Relaxed structures: Cu3TaS3Te

In Cu3TaS3Te, a fraction x of the S atoms was replaced by Se. Every composition used one cell of 8 atoms with 3 of these sites, and the atoms and the lattice relaxed.

Cu3TaS3Te (R3m), relaxed in AM05 (VASP):
{"group": "R3m", "cell": {"a": 8.018, "c": 9.274}, "sites": [["Cu", "9b", 0.1705, 0.3411, 0.6666], ["S", "9b", 0.0229, 0.5114, 0.582], ["Ta", "3a", 0, 0, 0.8293], ["Te", "3a", 0, 0, 0.5458]]}

Cu3TaS3Te (R3m), relaxed in optB88-vdW (CP2K):
{"group": "R3m", "cell": {"a": 8.149, "c": 9.394}, "sites": [["Cu", "9b", 0.1696, 0.3392, 0.6665], ["S", "9b", 0.024, 0.512, 0.5826], ["Ta", "3a", 0, 0, 0.83], ["Te", "3a", 0, 0, 0.5436]]}

Cu3TaSeS2Te (Cm), relaxed in PBEsol (our DFT code):
{"group": "Cm", "cell": {"a": 7.727, "b": 8.072, "c": 5.567, "beta": 91.88}, "sites": [["Cu", "2a", 0.3318, 0.5, 0.3214], ["Cu", "4b", 0.0794, 0.2489, 0.8443], ["S", "4b", 0.3338, 0.2688, 0.0715], ["Se", "2a", 0.0871, 0, 0.5882], ["Ta", "2a", 0.3298, 0.5, 0.8281], ["Te", "2a", 0.0459, 0.5, 0.5517]]}

Cu3TaSeS2Te (Cm), relaxed in AM05 (VASP):
{"group": "Cm", "cell": {"a": 7.764, "b": 8.12, "c": 5.601, "beta": 91.78}, "sites": [["Cu", "2a", 0.3319, 0.5, 0.3211], ["Cu", "4b", 0.0795, 0.2487, 0.844], ["S", "4b", 0.3335, 0.2705, 0.0696], ["Se", "2a", 0.0853, 0, 0.5896], ["Ta", "2a", 0.3297, 0.5, 0.8285], ["Te", "2a", 0.048, 0.5, 0.5545]]}

Cu3TaSeS2Te (Cm), relaxed in TM (VASP):
{"group": "Cm", "cell": {"a": 7.775, "b": 7.987, "c": 5.548, "beta": 91.21}, "sites": [["Cu", "2a", 0.333, 0.5, 0.3245], ["Cu", "4b", 0.0792, 0.2496, 0.8434], ["S", "4b", 0.332, 0.2645, 0.0732], ["Se", "2a", 0.0878, 0, 0.5836], ["Ta", "2a", 0.3298, 0.5, 0.8289], ["Te", "2a", 0.0479, 0.5, 0.5507]]}

Cu3TaSeS2Te (Cm), relaxed in optB88-vdW (CP2K):
{"group": "Cm", "cell": {"a": 7.919, "b": 8.222, "c": 5.678, "beta": 91.77}, "sites": [["Cu", "2a", 0.3323, 0.5, 0.3213], ["Cu", "4b", 0.0802, 0.2483, 0.8466], ["S", "4b", 0.3336, 0.2704, 0.0689], ["Se", "2a", 0.0845, 0, 0.5887], ["Ta", "2a", 0.3294, 0.5, 0.8278], ["Te", "2a", 0.0472, 0.5, 0.5521]]}

Cu3TaSe2STe (Cm), relaxed in r2SCAN (our DFT code):
{"group": "Cm", "cell": {"a": 8.032, "b": 8.074, "c": 5.712, "beta": 92.47}, "sites": [["Cu", "2a", 0.3372, 0.5, 0.332], ["Cu", "4b", 0.0815, 0.2432, 0.8253], ["S", "2a", 0.0607, 0, 0.6049], ["Se", "4b", 0.3366, 0.2533, 0.0761], ["Ta", "2a", 0.3291, 0.5, 0.8303], ["Te", "2a", 0.0575, 0.5, 0.5509]]}

Cu3TaSe2STe (Cm), relaxed in PBEsol (our DFT code):
{"group": "Cm", "cell": {"a": 7.921, "b": 7.967, "c": 5.634, "beta": 92.68}, "sites": [["Cu", "2a", 0.1628, 0, 0.6686], ["Cu", "4b", 0.4187, 0.257, 0.1745], ["S", "2a", 0.4365, 0.5, 0.3974], ["Se", "4b", 0.1625, 0.2501, 0.9204], ["Ta", "2a", 0.1712, 0, 0.1695], ["Te", "2a", 0.4462, 0, 0.4537]]}

Cu3TaSe2STe (Cm), relaxed in optB88-vdW (CP2K):
{"group": "Cm", "cell": {"a": 8.093, "b": 8.136, "c": 5.764, "beta": 92.58}, "sites": [["Cu", "2a", 0.1629, 0, 0.6694], ["Cu", "4b", 0.4187, 0.2561, 0.1733], ["S", "2a", 0.4383, 0.5, 0.3954], ["Se", "4b", 0.1626, 0.2484, 0.9225], ["Ta", "2a", 0.1703, 0, 0.1703], ["Te", "2a", 0.445, 0, 0.4524]]}

Cu3TaSe3Te (R3m), relaxed in AM05 (VASP):
{"group": "R3m", "cell": {"a": 8.14, "c": 9.681}, "sites": [["Cu", "9b", 0.1681, 0.3362, 0.6635], ["Se", "9b", 0.0082, 0.5041, 0.5813], ["Ta", "3a", 0, 0, 0.8296], ["Te", "3a", 0, 0, 0.5568]]}

Cu3TaSe3Te (R3m), relaxed in TM (VASP):
{"group": "R3m", "cell": {"a": 8.042, "c": 9.634}, "sites": [["Cu", "9b", 0.1671, 0.3341, 0.6631], ["Se", "9b", 0.0015, 0.5007, 0.5824], ["Ta", "3a", 0, 0, 0.8305], ["Te", "3a", 0, 0, 0.554]]}

Cu3TaSe3Te (R3m), relaxed in optB88-vdW (CP2K):
{"group": "R3m", "cell": {"a": 8.271, "c": 9.839}, "sites": [["Cu", "9b", 0.1677, 0.3354, 0.6636], ["Se", "9b", 0.008, 0.504, 0.5816], ["Ta", "3a", 0, 0, 0.8299], ["Te", "3a", 0, 0, 0.5554]]}
